Relaxed crystal structures

LaAu5O8 (I-4), relaxed in r2SCAN:
{"group": "I-4", "cell": {"a": 6.172, "c": 10.121}, "sites": [["La", "2a", 0, 0, 0], ["Au", "2c", 0, 0.5, 0.25], ["Au", "8g", 0.4932, 0.2504, 0.1255], ["O", "8g", 0.3414, 0.2201, 0.951], ["O", "8g", 0.642, 0.2884, 0.3003]]}

LiAu5O8 (P-4m2), relaxed in r2SCAN:
{"group": "P-4m2", "cell": {"a": 5.734, "c": 5.544}, "sites": [["Li", "1a", 0, 0, 0], ["Au", "1d", 0, 0, 0.5], ["Au", "4k", 0.2516, 0.5, 0.2417], ["O", "4h", 0.2489, 0.2489, 0], ["O", "4i", 0.2476, 0.2476, 0.5]]}

LiLaAu4O8 (Pmm2), relaxed in r2SCAN:
{"group": "Pmm2", "cell": {"a": 6.132, "b": 5.99, "c": 5.557}, "sites": [["Li", "1a", 0, 0, 0.01], ["La", "1b", 0, 0.5, 0.6593], ["Au", "2f", 0.2736, 0.5, 0.1663], ["Au", "2h", 0.5, 0.2581, 0.6669], ["O", "4i", 0.2499, 0.2606, -0.0898], ["O", "4i", 0.2593, 0.2649, 0.4222]]}

AuO2 (P2/m), relaxed in r2SCAN:
{"group": "P2/m", "cell": {"a": 5.336, "b": 3.092, "c": 4.918, "beta": 106.79}, "sites": [["Au", "1a", 0, 0, 0], ["Au", "1h", 0.5, 0.5, 0.5], ["O", "2n", 0.1985, 0.5, 0.9044], ["O", "2m", 0.2469, 0, 0.3959]]}

LiLa2AuO6 (R-3), relaxed in r2SCAN:
{"group": "R-3", "cell": {"a": 5.67, "c": 13.284}, "sites": [["Au", "3a", 0, 0, 0], ["Li", "3b", 0, 0, 0.5], ["La", "6c", 0, 0, 0.2506], ["O", "18f", 0.0877, 0.325, 0.0835]]}
